Relaxed structures from a DFT study of the reaction H* + H* → H2(g) (recombinative desorption) at two neighbouring rebonded atoms at a step's foot (Si-H and Ge-H) on otherwise clean Si(001)-2×1 with rebonded SB steps

They can include metastable forms and reference structures, such as a clean host or a free molecule. Learned potentials proposed many of the starting structures, and made any amorphous part.

A slab (GeH66Si203), relaxed in r2SCAN+rVV10 with the first 128 atoms held:
270
Lattice="15.3748 0 0 0 30.7495 0 0 0 22.5" pbc="T T F"
H 1.922 0.789 6
H 5.766 0.789 6
H 9.609 0.789 6
H 13.453 0.789 6
H 1.922 3.055 6
H 5.766 3.055 6
H 9.609 3.055 6
H 13.453 3.055 6
H 1.922 4.633 6
H 5.766 4.633 6
H 9.609 4.633 6
H 13.453 4.633 6
H 1.922 6.899 6
H 5.766 6.899 6
H 9.609 6.899 6
H 13.453 6.899 6
H 1.922 8.476 6
H 5.766 8.476 6
H 9.609 8.476 6
H 13.453 8.476 6
H 1.922 10.742 6
H 5.766 10.742 6
H 9.609 10.742 6
H 13.453 10.742 6
H 1.922 12.32 6
H 5.766 12.32 6
H 9.609 12.32 6
H 13.453 12.32 6
H 1.922 14.586 6
H 5.766 14.586 6
H 9.609 14.586 6
H 13.453 14.586 6
H 1.922 16.164 6
H 5.766 16.164 6
H 9.609 16.164 6
H 13.453 16.164 6
H 1.922 18.43 6
H 5.766 18.43 6
H 9.609 18.43 6
H 13.453 18.43 6
H 1.922 20.007 6
H 5.766 20.007 6
H 9.609 20.007 6
H 13.453 20.007 6
H 1.922 22.273 6
H 5.766 22.273 6
H 9.609 22.273 6
H 13.453 22.273 6
H 1.922 23.851 6
H 5.766 23.851 6
H 9.609 23.851 6
H 13.453 23.851 6
H 1.922 26.117 6
H 5.766 26.117 6
H 9.609 26.117 6
H 13.453 26.117 6
H 1.922 27.695 6
H 5.766 27.695 6
H 9.609 27.695 6
H 13.453 27.695 6
H 1.922 29.961 6
H 5.766 29.961 6
H 9.609 29.961 6
H 13.453 29.961 6
Si 1.922 1.922 6.968
Si 5.766 1.922 6.968
Si 9.609 1.922 6.968
Si 13.453 1.922 6.968
Si 1.922 5.766 6.968
Si 5.766 5.766 6.968
Si 9.609 5.766 6.968
Si 13.453 5.766 6.968
Si 1.922 9.609 6.968
Si 5.766 9.609 6.968
Si 9.609 9.609 6.968
Si 13.453 9.609 6.968
Si 1.922 13.453 6.968
Si 5.766 13.453 6.968
Si 9.609 13.453 6.968
Si 13.453 13.453 6.968
Si 1.922 17.297 6.968
Si 5.766 17.297 6.968
Si 9.609 17.297 6.968
Si 13.453 17.297 6.968
Si 1.922 21.14 6.968
Si 5.766 21.14 6.968
Si 9.609 21.14 6.968
Si 13.453 21.14 6.968
Si 1.922 24.984 6.968
Si 5.766 24.984 6.968
Si 9.609 24.984 6.968
Si 13.453 24.984 6.968
Si 1.922 28.828 6.968
Si 5.766 28.828 6.968
Si 9.609 28.828 6.968
Si 13.453 28.828 6.968
Si 0 1.922 8.327
Si 3.844 1.922 8.327
Si 7.687 1.922 8.327
Si 11.531 1.922 8.327
Si 0 5.766 8.327
Si 3.844 5.766 8.327
Si 7.687 5.766 8.327
Si 11.531 5.766 8.327
Si 0 9.609 8.327
Si 3.844 9.609 8.327
Si 7.687 9.609 8.327
Si 11.531 9.609 8.327
Si 0 13.453 8.327
Si 3.844 13.453 8.327
Si 7.687 13.453 8.327
Si 11.531 13.453 8.327
Si 0 17.297 8.327
Si 3.844 17.297 8.327
Si 7.687 17.297 8.327
Si 11.531 17.297 8.327
Si 0 21.14 8.327
Si 3.844 21.14 8.327
Si 7.687 21.14 8.327
Si 11.531 21.14 8.327
Si 0 24.984 8.327
Si 3.844 24.984 8.327
Si 7.687 24.984 8.327
Si 11.531 24.984 8.327
Si 0 28.828 8.327
Si 3.844 28.828 8.327
Si 7.687 28.828 8.327
Si 11.531 28.828 8.327
Si 3.844 3.834 9.616
Si 11.532 3.833 9.615
Si 0 3.854 9.615
Si 7.689 3.853 9.615
Si 3.84 11.529 9.625
Si 7.686 11.526 9.613
Si 11.561 11.521 9.608
Si 15.353 11.516 9.621
Si 3.829 26.908 9.618
Si 7.638 26.922 9.618
Si 11.516 26.906 9.619
Si 15.326 26.923 9.619
Si 3.871 15.377 9.672
Si 7.67 15.378 9.671
Si 11.553 15.372 9.677
Si 15.355 15.373 9.679
Si 3.877 19.217 9.713
Si 7.653 19.218 9.716
Si 11.557 19.219 9.71
Si 15.345 19.221 9.714
Si 3.881 23.062 9.671
Si 7.684 23.06 9.677
Si 11.574 23.065 9.667
Si 15.37 23.061 9.673
Si 3.838 7.705 9.796
Si 7.687 7.708 9.778
Si 11.531 7.705 9.799
Si 15.373 7.71 9.783
Si 0.003 30.736 9.793
Si 3.845 30.724 9.783
Si 7.69 30.736 9.792
Si 11.533 30.723 9.783
Si 1.922 3.843 10.938
Si 5.767 3.843 10.938
Si 9.611 3.837 10.939
Si 13.454 3.843 10.94
Si 1.907 11.496 10.918
Si 9.63 11.458 10.865
Si 5.763 11.581 10.941
Si 1.887 26.946 10.887
Si 9.571 26.935 10.887
Si 13.453 11.545 10.958
Si 9.606 15.345 10.97
Si 1.931 15.357 10.966
Si 1.926 19.22 11.011
Si 9.607 19.214 11.013
Si 1.94 23.08 10.964
Si 9.638 23.074 10.96
Si 5.726 26.866 10.97
Si 13.413 26.867 10.972
Si 5.772 15.427 11.078
Si 13.454 15.388 11.088
Si 5.784 23.025 11.08
Si 13.474 23.032 11.078
Si 1.915 7.735 11.236
Si 5.77 7.741 11.222
Si 9.592 7.722 11.228
Si 13.461 7.757 11.234
Si 5.761 19.216 11.193
Si 13.447 19.227 11.178
Si 1.932 30.702 11.227
Si 5.763 30.686 11.225
Si 9.618 30.698 11.227
Si 13.45 30.687 11.226
Si 1.908 13.399 12.228
Si 9.616 13.355 12.178
Si 1.915 25.05 12.203
Si 9.605 25.04 12.208
Si 5.79 13.459 12.337
Si 1.937 17.267 12.312
Si 9.599 17.258 12.32
Si 1.941 21.171 12.314
Si 9.629 21.166 12.311
Si 13.461 13.419 12.364
Si 5.791 24.983 12.355
Si 13.48 24.987 12.362
Si 2.029 2.01 12.456
Si 5.664 2.001 12.453
Si 9.718 2.004 12.458
Si 13.35 2.001 12.455
Si 1.81 5.675 12.46
Si 5.873 5.681 12.459
Si 9.499 5.668 12.458
Si 13.558 5.687 12.453
Si 5.788 9.827 12.515
Si 9.566 9.794 12.498
Si 13.546 9.828 12.529
Si 13.452 17.259 12.537
Si 1.843 28.645 12.538
Si 9.525 28.64 12.536
Si 1.811 9.78 12.579
Si 5.766 17.259 12.583
Si 5.756 21.182 12.562
Si 13.441 21.19 12.56
Si 5.868 28.625 12.552
Si 13.557 28.628 12.553
Si -0.001 2.9 13.192
Si 7.689 2.897 13.192
Si 3.842 4.787 13.188
Si 11.533 4.783 13.187
Si 3.848 27.733 13.348
Si 11.534 27.733 13.337
Si 3.796 10.723 13.386
Si 0.024 12.914 13.627
Si 11.493 12.999 13.592
Si 7.755 13.102 13.582
Si 3.813 13.167 13.575
Si 3.804 25.278 13.572
Si 11.49 25.291 13.576
Si 0.04 25.507 13.614
Si 7.724 25.483 13.615
Ge 11.528 10.473 13.733
Si 7.692 10.615 13.729
Si 0.095 17.125 13.798
Si 3.734 17.11 13.835
Si 7.797 17.13 13.846
Si 11.437 17.179 13.805
Si 0.098 21.317 13.798
Si 3.737 21.336 13.838
Si 7.794 21.259 13.789
Si 11.43 21.429 13.841
Si 3.848 2.559 13.899
Si 11.536 2.555 13.904
Si 7.685 5.124 13.91
Si 15.368 5.128 13.906
Si 15.364 10.423 13.983
Si 0.029 27.997 13.986
Si 7.716 27.982 13.984
Si 0.945 14.933 14.4
Si 10.572 15.012 14.444
Si 0.971 23.496 14.407
Si 8.633 23.465 14.416
Si 0.926 19.221 14.545
Si 10.644 19.301 14.538
Si 3.147 19.222 14.811
Si 8.351 15.031 14.937
Si 8.424 19.218 14.855
Si 3.176 15.029 15.005
Si 3.193 23.416 15.024
H 7.691 10.091 15.126
Si 10.863 23.462 15.07
H 11.495 10.003 15.196

A slab (GeH66Si203), relaxed in r2SCAN+rVV10 with the first 128 atoms held:
270
Lattice="15.3748 0 0 0 30.7495 0 0 0 22.5" pbc="T T F"
H 1.922 0.789 6
H 5.766 0.789 6
H 9.609 0.789 6
H 13.453 0.789 6
H 1.922 3.055 6
H 5.766 3.055 6
H 9.609 3.055 6
H 13.453 3.055 6
H 1.922 4.633 6
H 5.766 4.633 6
H 9.609 4.633 6
H 13.453 4.633 6
H 1.922 6.899 6
H 5.766 6.899 6
H 9.609 6.899 6
H 13.453 6.899 6
H 1.922 8.476 6
H 5.766 8.476 6
H 9.609 8.476 6
H 13.453 8.476 6
H 1.922 10.742 6
H 5.766 10.742 6
H 9.609 10.742 6
H 13.453 10.742 6
H 1.922 12.32 6
H 5.766 12.32 6
H 9.609 12.32 6
H 13.453 12.32 6
H 1.922 14.586 6
H 5.766 14.586 6
H 9.609 14.586 6
H 13.453 14.586 6
H 1.922 16.164 6
H 5.766 16.164 6
H 9.609 16.164 6
H 13.453 16.164 6
H 1.922 18.43 6
H 5.766 18.43 6
H 9.609 18.43 6
H 13.453 18.43 6
H 1.922 20.007 6
H 5.766 20.007 6
H 9.609 20.007 6
H 13.453 20.007 6
H 1.922 22.273 6
H 5.766 22.273 6
H 9.609 22.273 6
H 13.453 22.273 6
H 1.922 23.851 6
H 5.766 23.851 6
H 9.609 23.851 6
H 13.453 23.851 6
H 1.922 26.117 6
H 5.766 26.117 6
H 9.609 26.117 6
H 13.453 26.117 6
H 1.922 27.695 6
H 5.766 27.695 6
H 9.609 27.695 6
H 13.453 27.695 6
H 1.922 29.961 6
H 5.766 29.961 6
H 9.609 29.961 6
H 13.453 29.961 6
Si 1.922 1.922 6.968
Si 5.766 1.922 6.968
Si 9.609 1.922 6.968
Si 13.453 1.922 6.968
Si 1.922 5.766 6.968
Si 5.766 5.766 6.968
Si 9.609 5.766 6.968
Si 13.453 5.766 6.968
Si 1.922 9.609 6.968
Si 5.766 9.609 6.968
Si 9.609 9.609 6.968
Si 13.453 9.609 6.968
Si 1.922 13.453 6.968
Si 5.766 13.453 6.968
Si 9.609 13.453 6.968
Si 13.453 13.453 6.968
Si 1.922 17.297 6.968
Si 5.766 17.297 6.968
Si 9.609 17.297 6.968
Si 13.453 17.297 6.968
Si 1.922 21.14 6.968
Si 5.766 21.14 6.968
Si 9.609 21.14 6.968
Si 13.453 21.14 6.968
Si 1.922 24.984 6.968
Si 5.766 24.984 6.968
Si 9.609 24.984 6.968
Si 13.453 24.984 6.968
Si 1.922 28.828 6.968
Si 5.766 28.828 6.968
Si 9.609 28.828 6.968
Si 13.453 28.828 6.968
Si 0 1.922 8.327
Si 3.844 1.922 8.327
Si 7.687 1.922 8.327
Si 11.531 1.922 8.327
Si 0 5.766 8.327
Si 3.844 5.766 8.327
Si 7.687 5.766 8.327
Si 11.531 5.766 8.327
Si 0 9.609 8.327
Si 3.844 9.609 8.327
Si 7.687 9.609 8.327
Si 11.531 9.609 8.327
Si 0 13.453 8.327
Si 3.844 13.453 8.327
Si 7.687 13.453 8.327
Si 11.531 13.453 8.327
Si 0 17.297 8.327
Si 3.844 17.297 8.327
Si 7.687 17.297 8.327
Si 11.531 17.297 8.327
Si 0 21.14 8.327
Si 3.844 21.14 8.327
Si 7.687 21.14 8.327
Si 11.531 21.14 8.327
Si 0 24.984 8.327
Si 3.844 24.984 8.327
Si 7.687 24.984 8.327
Si 11.531 24.984 8.327
Si 0 28.828 8.327
Si 3.844 28.828 8.327
Si 7.687 28.828 8.327
Si 11.531 28.828 8.327
Si 0 3.834 9.616
Si 7.686 3.833 9.615
Si 3.844 3.854 9.615
Si 11.53 3.853 9.615
Si 0.002 11.529 9.625
Si 3.865 11.515 9.621
Si 7.657 11.523 9.606
Si 11.533 11.524 9.615
Si 0.015 26.908 9.618
Si 3.893 26.923 9.619
Si 7.703 26.906 9.619
Si 11.58 26.922 9.618
Si 3.863 15.372 9.679
Si 7.665 15.372 9.676
Si 11.549 15.377 9.672
Si 15.348 15.377 9.672
Si 3.873 19.221 9.714
Si 7.661 19.219 9.71
Si 11.566 19.218 9.717
Si 15.34 19.217 9.713
Si 3.849 23.062 9.673
Si 7.645 23.065 9.667
Si 11.534 23.06 9.676
Si 15.337 23.062 9.672
Si 0.009 7.704 9.795
Si 3.849 7.71 9.785
Si 7.686 7.703 9.796
Si 11.531 7.71 9.78
Si -0.002 30.724 9.783
Si 3.841 30.736 9.792
Si 7.686 30.723 9.783
Si 11.529 30.736 9.792
Si 1.923 3.843 10.938
Si 5.765 3.844 10.94
Si 9.608 3.836 10.939
Si 13.452 3.841 10.938
Si 1.935 11.496 10.919
Si 9.586 11.459 10.865
Si 13.455 11.578 10.943
Si 1.956 26.946 10.887
Si 9.647 26.935 10.887
Si 5.766 11.546 10.956
Si 9.611 15.348 10.969
Si 1.913 15.357 10.966
Si 1.916 19.22 11.011
Si 9.611 19.215 11.013
Si 1.903 23.081 10.964
Si 9.58 23.075 10.959
Si 5.805 26.868 10.972
Si 13.492 26.865 10.97
Si 5.764 15.389 11.087
Si 13.447 15.425 11.079
Si 5.744 23.032 11.078
Si 13.433 23.024 11.081
Si 1.933 7.734 11.236
Si 9.62 7.721 11.228
Si 13.453 7.738 11.22
Si 5.762 7.76 11.236
Si 5.771 19.227 11.177
Si 13.456 19.216 11.195
Si 1.912 30.702 11.228
Si 5.769 30.687 11.226
Si 9.601 30.697 11.227
Si 13.456 30.686 11.225
Si 1.938 13.399 12.229
Si 9.606 13.357 12.177
Si 9.611 25.04 12.208
Si 1.93 25.05 12.204
Si 13.429 13.459 12.34
Si 1.906 17.268 12.313
Si 9.617 17.26 12.321
Si 1.902 21.172 12.314
Si 9.589 21.168 12.309
Si 5.757 13.419 12.36
Si 5.739 24.988 12.361
Si 13.426 24.983 12.356
Si 1.816 2.01 12.456
Si 5.869 2.001 12.454
Si 9.5 2.003 12.459
Si 13.555 2 12.454
Si 2.036 5.675 12.46
Si 5.661 5.688 12.453
Si 9.718 5.668 12.458
Si 13.348 5.679 12.458
Si 5.705 9.834 12.536
Si 9.608 9.793 12.497
Si 13.452 9.82 12.51
Si 5.765 17.259 12.536
Si 2.002 28.645 12.539
Si 9.691 28.639 12.536
Si 2.049 9.778 12.58
Si 13.449 17.257 12.584
Si 5.778 21.19 12.558
Si 13.461 21.182 12.564
Si 5.662 28.628 12.553
Si 13.349 28.624 12.552
Si 3.845 2.902 13.192
Si 11.529 2.895 13.194
Si 0.004 4.786 13.188
Si 7.685 4.78 13.187
Si 7.683 27.735 13.343
Si 15.37 27.732 13.344
Si 0.064 10.72 13.382
Si 3.823 12.918 13.627
Si 7.725 12.973 13.583
Si 11.462 13.138 13.588
Si 0.033 13.165 13.575
Si 0.04 25.277 13.571
Si 7.727 25.29 13.577
Si 3.805 25.509 13.615
Si 11.492 25.483 13.615
Si 7.688 10.491 13.7
Ge 11.518 10.611 13.767
Si 0.108 17.11 13.834
Si 3.749 17.128 13.798
Si 11.417 17.129 13.849
Si 7.778 17.167 13.805
Si 0.107 21.338 13.838
Si 3.746 21.319 13.797
Si 11.421 21.261 13.79
Si 7.789 21.423 13.839
Si 7.683 2.552 13.905
Si 15.372 2.558 13.9
Si 3.852 5.129 13.909
Si 11.533 5.124 13.908
Si 3.872 10.427 13.977
Si 3.815 27.999 13.988
Si 11.502 27.981 13.983
Si 2.902 14.936 14.403
Si 8.648 14.993 14.438
Si 2.877 23.498 14.409
Si 10.579 23.465 14.416
Si 2.917 19.223 14.545
Si 8.562 19.29 14.548
Si 0.696 19.222 14.808
Si 10.784 19.217 14.841
Si 0.671 15.029 15.001
Si 10.867 15.04 14.966
Si 0.653 23.417 15.025
H 7.717 10.03 15.119
Si 8.35 23.457 15.068
H 11.526 10.06 15.201

A slab (GeH66Si203), relaxed in r2SCAN+rVV10 with the first 128 atoms held:
270
Lattice="15.3748 0 0 0 30.7495 0 0 0 22.5" pbc="T T F"
H 1.922 0.789 6
H 5.766 0.789 6
H 9.609 0.789 6
H 13.453 0.789 6
H 1.922 3.055 6
H 5.766 3.055 6
H 9.609 3.055 6
H 13.453 3.055 6
H 1.922 4.633 6
H 5.766 4.633 6
H 9.609 4.633 6
H 13.453 4.633 6
H 1.922 6.899 6
H 5.766 6.899 6
H 9.609 6.899 6
H 13.453 6.899 6
H 1.922 8.476 6
H 5.766 8.476 6
H 9.609 8.476 6
H 13.453 8.476 6
H 1.922 10.742 6
H 5.766 10.742 6
H 9.609 10.742 6
H 13.453 10.742 6
H 1.922 12.32 6
H 5.766 12.32 6
H 9.609 12.32 6
H 13.453 12.32 6
H 1.922 14.586 6
H 5.766 14.586 6
H 9.609 14.586 6
H 13.453 14.586 6
H 1.922 16.164 6
H 5.766 16.164 6
H 9.609 16.164 6
H 13.453 16.164 6
H 1.922 18.43 6
H 5.766 18.43 6
H 9.609 18.43 6
H 13.453 18.43 6
H 1.922 20.007 6
H 5.766 20.007 6
H 9.609 20.007 6
H 13.453 20.007 6
H 1.922 22.273 6
H 5.766 22.273 6
H 9.609 22.273 6
H 13.453 22.273 6
H 1.922 23.851 6
H 5.766 23.851 6
H 9.609 23.851 6
H 13.453 23.851 6
H 1.922 26.117 6
H 5.766 26.117 6
H 9.609 26.117 6
H 13.453 26.117 6
H 1.922 27.695 6
H 5.766 27.695 6
H 9.609 27.695 6
H 13.453 27.695 6
H 1.922 29.961 6
H 5.766 29.961 6
H 9.609 29.961 6
H 13.453 29.961 6
Si 1.922 1.922 6.968
Si 5.766 1.922 6.968
Si 9.609 1.922 6.968
Si 13.453 1.922 6.968
Si 1.922 5.766 6.968
Si 5.766 5.766 6.968
Si 9.609 5.766 6.968
Si 13.453 5.766 6.968
Si 1.922 9.609 6.968
Si 5.766 9.609 6.968
Si 9.609 9.609 6.968
Si 13.453 9.609 6.968
Si 1.922 13.453 6.968
Si 5.766 13.453 6.968
Si 9.609 13.453 6.968
Si 13.453 13.453 6.968
Si 1.922 17.297 6.968
Si 5.766 17.297 6.968
Si 9.609 17.297 6.968
Si 13.453 17.297 6.968
Si 1.922 21.14 6.968
Si 5.766 21.14 6.968
Si 9.609 21.14 6.968
Si 13.453 21.14 6.968
Si 1.922 24.984 6.968
Si 5.766 24.984 6.968
Si 9.609 24.984 6.968
Si 13.453 24.984 6.968
Si 1.922 28.828 6.968
Si 5.766 28.828 6.968
Si 9.609 28.828 6.968
Si 13.453 28.828 6.968
Si 0 1.922 8.327
Si 3.844 1.922 8.327
Si 7.687 1.922 8.327
Si 11.531 1.922 8.327
Si 0 5.766 8.327
Si 3.844 5.766 8.327
Si 7.687 5.766 8.327
Si 11.531 5.766 8.327
Si 0 9.609 8.327
Si 3.844 9.609 8.327
Si 7.687 9.609 8.327
Si 11.531 9.609 8.327
Si 0 13.453 8.327
Si 3.844 13.453 8.327
Si 7.687 13.453 8.327
Si 11.531 13.453 8.327
Si 0 17.297 8.327
Si 3.844 17.297 8.327
Si 7.687 17.297 8.327
Si 11.531 17.297 8.327
Si 0 21.14 8.327
Si 3.844 21.14 8.327
Si 7.687 21.14 8.327
Si 11.531 21.14 8.327
Si 0 24.984 8.327
Si 3.844 24.984 8.327
Si 7.687 24.984 8.327
Si 11.531 24.984 8.327
Si 0 28.828 8.327
Si 3.844 28.828 8.327
Si 7.687 28.828 8.327
Si 11.531 28.828 8.327
Si 0 3.834 9.616
Si 7.686 3.833 9.616
Si 3.844 3.854 9.615
Si 11.53 3.853 9.615
Si 0.003 11.529 9.626
Si 3.864 11.515 9.621
Si 7.657 11.524 9.606
Si 11.533 11.525 9.615
Si 0.015 26.907 9.618
Si 3.893 26.923 9.618
Si 7.704 26.906 9.619
Si 11.581 26.922 9.618
Si 3.861 15.372 9.679
Si 7.664 15.373 9.677
Si 11.548 15.377 9.672
Si 15.348 15.377 9.671
Si 3.873 19.221 9.713
Si 7.661 19.219 9.71
Si 11.567 19.218 9.717
Si 15.342 19.217 9.713
Si 3.847 23.062 9.674
Si 7.644 23.065 9.667
Si 11.534 23.06 9.676
Si 15.336 23.063 9.671
Si 0.009 7.705 9.796
Si 3.849 7.71 9.785
Si 7.686 7.703 9.796
Si 11.531 7.71 9.78
Si -0.002 30.723 9.783
Si 3.841 30.736 9.792
Si 7.686 30.723 9.783
Si 11.529 30.736 9.792
Si 1.922 3.842 10.938
Si 5.765 3.844 10.941
Si 9.608 3.837 10.939
Si 13.452 3.842 10.938
Si 1.936 11.495 10.92
Si 9.586 11.459 10.865
Si 13.456 11.578 10.943
Si 1.957 26.945 10.887
Si 9.647 26.935 10.888
Si 5.765 11.547 10.955
Si 9.61 15.348 10.969
Si 1.911 15.356 10.968
Si 1.918 19.219 11.01
Si 9.612 19.215 11.012
Si 1.901 23.08 10.964
Si 9.579 23.075 10.959
Si 5.806 26.867 10.971
Si 13.493 26.866 10.971
Si 5.762 15.389 11.088
Si 13.447 15.424 11.078
Si 5.742 23.032 11.078
Si 13.432 23.025 11.08
Si 1.933 7.735 11.237
Si 9.62 7.722 11.228
Si 13.453 7.739 11.221
Si 5.762 7.762 11.235
Si 5.771 19.227 11.177
Si 13.459 19.216 11.195
Si 1.912 30.701 11.227
Si 5.769 30.686 11.226
Si 9.601 30.696 11.227
Si 13.456 30.685 11.225
Si 1.937 13.399 12.229
Si 9.605 13.358 12.177
Si 1.927 25.049 12.204
Si 9.614 25.04 12.208
Si 13.432 13.459 12.34
Si 1.906 17.269 12.314
Si 9.617 17.26 12.321
Si 1.901 21.17 12.313
Si 9.589 21.167 12.309
Si 5.755 13.419 12.361
Si 5.738 24.987 12.362
Si 13.427 24.983 12.356
Si 1.816 2.008 12.455
Si 5.868 2 12.453
Si 9.502 2.003 12.458
Si 13.555 1.999 12.452
Si 2.035 5.674 12.46
Si 5.661 5.689 12.453
Si 9.718 5.669 12.457
Si 13.349 5.68 12.457
Si 5.705 9.835 12.536
Si 9.608 9.794 12.498
Si 13.455 9.821 12.51
Si 5.763 17.259 12.537
Si 2.001 28.644 12.538
Si 9.694 28.638 12.538
Si 2.05 9.778 12.583
Si 13.45 17.255 12.583
Si 5.776 21.19 12.56
Si 13.461 21.183 12.562
Si 5.662 28.626 12.552
Si 13.349 28.624 12.553
Si 3.845 2.9 13.192
Si 11.53 2.896 13.192
Si 0.003 4.784 13.188
Si 7.685 4.784 13.188
Si 7.685 27.732 13.339
Si 15.37 27.732 13.346
Si 0.066 10.719 13.388
Si 3.82 12.918 13.628
Si 7.723 12.974 13.582
Si 11.464 13.137 13.587
Si 0.035 13.162 13.578
Si 0.04 25.279 13.574
Si 7.729 25.288 13.576
Si 3.803 25.507 13.615
Si 11.494 25.483 13.616
Si 7.687 10.491 13.7
Ge 11.52 10.61 13.766
Si 0.107 17.094 13.835
Si 3.746 17.131 13.799
Si 11.418 17.13 13.848
Si 7.777 17.167 13.804
Si 3.743 21.314 13.796
Si 11.422 21.261 13.789
Si 0.106 21.352 13.837
Si 7.789 21.424 13.839
Si 7.683 2.555 13.899
Si 15.371 2.556 13.897
Si 3.851 5.128 13.906
Si 11.534 5.124 13.905
Si 3.873 10.426 13.982
Si 3.815 27.997 13.987
Si 11.503 27.983 13.988
Si 2.902 14.937 14.405
Si 8.646 14.993 14.438
Si 2.872 23.498 14.409
Si 10.584 23.465 14.418
Si 8.564 19.291 14.546
Si 2.935 19.223 14.572
Si 0.71 19.222 14.755
Si 10.785 19.218 14.842
Si 0.672 15.021 15.012
Si 10.866 15.041 14.961
Si 0.65 23.424 15.038
H 7.716 10.03 15.119
Si 8.353 23.457 15.068
H 11.526 10.06 15.201
